Relaxed crystal structures

CsCdAuSe2 (Cmme), relaxed in r2SCAN+rVV10:
{"group": "Cmme", "cell": {"a": 6.638, "b": 14.236, "c": 6.37}, "sites": [["Cs", "4g", 0, 0.25, 0.2734], ["Cd", "4a", 0.25, 0, 0], ["Au", "4d", 0, 0, 0.5], ["Se", "8m", 0, 0.1139, 0.7846]]}

CsAuSe2 (P4/mbm), relaxed in r2SCAN+rVV10:
{"group": "P4/mbm", "cell": {"a": 8.213, "c": 3.745}, "sites": [["Cs", "2a", 0, 0, 0], ["Au", "2d", 0, 0.5, 0], ["Se", "4h", 0.1413, 0.6413, 0.5]]}

CsAuSe3 (C2/c), relaxed in r2SCAN+rVV10:
{"group": "C2/c", "cell": {"a": 6.522, "b": 13.522, "c": 7.965, "beta": 117.87}, "sites": [["Cs", "4e", 0, 0.0982, 0.25], ["Au", "4e", 0, 0.8242, 0.25], ["Se", "4e", 0, 0.4464, 0.25], ["Se", "8f", 0.4156, 0.8367, 0.4472]]}

CsAuSe4 (C2/m), relaxed in r2SCAN+rVV10:
{"group": "C2/m", "cell": {"a": 7.26, "b": 10.624, "c": 4.935, "beta": 107.9}, "sites": [["Cs", "2d", 0, 0.5, 0.5], ["Au", "2a", 0, 0, 0], ["Se", "8j", 0.1149, 0.1668, 0.7249]]}

CsAuSe2 (C2/c), relaxed in r2SCAN+rVV10:
{"group": "C2/c", "cell": {"a": 10.286, "b": 6.948, "c": 10.938, "beta": 137.36}, "sites": [["Cs", "4e", 0, 0.6022, 0.25], ["Au", "4a", 0, 0, 0], ["Se", "8f", 0.143, 0.1113, 0.2875]]}

Cs3Au3Se4 (C2/m), relaxed in r2SCAN+rVV10:
{"group": "C2/m", "cell": {"a": 13.186, "b": 9.46, "c": 5.587, "beta": 93.69}, "sites": [["Cs", "2b", 0, 0.5, 0], ["Cs", "4i", 0.2424, 0, 0.3689], ["Au", "2a", 0, 0, 0], ["Au", "4h", 0, 0.2031, 0.5], ["Se", "8j", 0.1196, 0.1858, 0.8444]]}

CdAu2Se4 (P-4), relaxed in r2SCAN+rVV10:
{"group": "P-4", "cell": {"a": 7.006, "c": 3.693}, "sites": [["Cd", "1a", 0, 0, 0], ["Au", "2g", 0, 0.5, 0.7158], ["Se", "4h", 0.1682, 0.3293, 0.2168]]}

AuSe (C2/m), relaxed in r2SCAN+rVV10:
{"group": "C2/m", "cell": {"a": 8.333, "b": 3.685, "c": 6.344, "beta": 105.82}, "sites": [["Au", "2a", 0, 0, 0], ["Au", "2d", 0, 0.5, 0.5], ["Se", "4i", 0.6594, 0, 0.2312]]}
